Relaxed surfaces of NiV2O6 (C2/m)

Miller indices refer to the conventional cell with roughly a = 9.2 Å, b = 3.5 Å, c = 6.6 Å, beta = 111.7°. A slab's termination, or an adsorbate's site, needn't be the most stable one. Unless it was free, the lattice is the bulk crystal's, which may come from another functional.

A (20-3) slab (10 Ni, 60 O and 20 V atoms), relaxed in r2SCAN+U with the first 44 atoms held:
90
Lattice="3.4158 0 0 0 26.1802 0 0 0 28.7395" pbc="T T F"
O 1.708 11.033 11.723
O 0 24.123 11.723
V 0 7.694 11.932
V 1.708 20.784 11.932
V 0 11.165 12.364
V 1.708 24.255 12.364
O 1.708 7.826 12.573
O 0 20.917 12.573
O 1.708 4.814 13.009
O 0 17.904 13.009
O 0 12.624 13.185
O 1.708 25.714 13.185
Ni 0 0.843 13.259
O 1.708 2.153 13.333
Ni 1.708 13.934 13.259
O 0 15.243 13.333
O 0 9.963 13.509
O 1.708 23.053 13.509
O 0 6.951 13.945
O 1.708 20.041 13.945
V 1.708 3.612 14.154
V 0 16.702 14.154
V 1.708 7.083 14.586
V 0 20.173 14.586
O 0 3.744 14.794
O 1.708 16.834 14.794
O 0 0.732 15.23
O 1.708 13.822 15.23
O 1.708 8.542 15.407
O 0 21.632 15.407
Ni 0 9.851 15.481
Ni 1.708 22.941 15.481
O 1.708 11.161 15.555
O 0 24.251 15.555
O 1.708 5.881 15.731
O 0 18.971 15.731
O 1.708 2.868 16.167
O 0 15.958 16.167
V 1.708 12.62 16.376
V 0 25.71 16.376
V 0 3.001 16.807
V 1.708 16.091 16.807
O 0 12.752 17.016
O 1.708 25.842 17.016
O 1.708 19.34 7.116
V 0 19.47 7.82
O 0 21.042 8.447
O 0 0.077 8.715
O 0 23.529 8.794
Ni 1.708 22.313 8.875
O 0 18.424 9.063
O 1.708 2.14 9.374
O 0 15.139 9.386
V 0 25.003 9.72
V 0 2.115 10.029
V 1.708 15.244 10.092
O 1.708 25.04 10.368
O 0 3.685 10.703
O 1.708 16.769 10.813
O 1.708 21.979 10.773
O 0 8.904 10.886
O 0 6.2 11.036
Ni 0 18.037 11.023
Ni 1.708 4.967 11.086
O 1.708 19.326 11.125
O 0 1.042 11.289
O 1.708 14.15 11.297
O 1.708 22.725 17.443
O 0 9.653 17.45
O 1.708 17.549 17.614
O 0 4.495 17.703
Ni 1.708 5.728 17.654
Ni 0 18.839 17.716
O 0 1.79 17.854
O 1.708 20.106 17.927
O 0 7.01 18.036
O 1.708 14.896 17.966
O 1.708 11.835 18.372
V 1.708 21.631 18.647
V 0 8.58 18.71
V 0 11.872 19.019
O 1.708 8.555 19.365
O 0 21.736 19.354
O 0 18.451 19.677
O 0 13.347 19.946
Ni 1.708 14.562 19.865
O 0 10.618 20.025
O 0 15.834 20.293
V 0 17.406 20.92
O 1.708 17.536 21.624
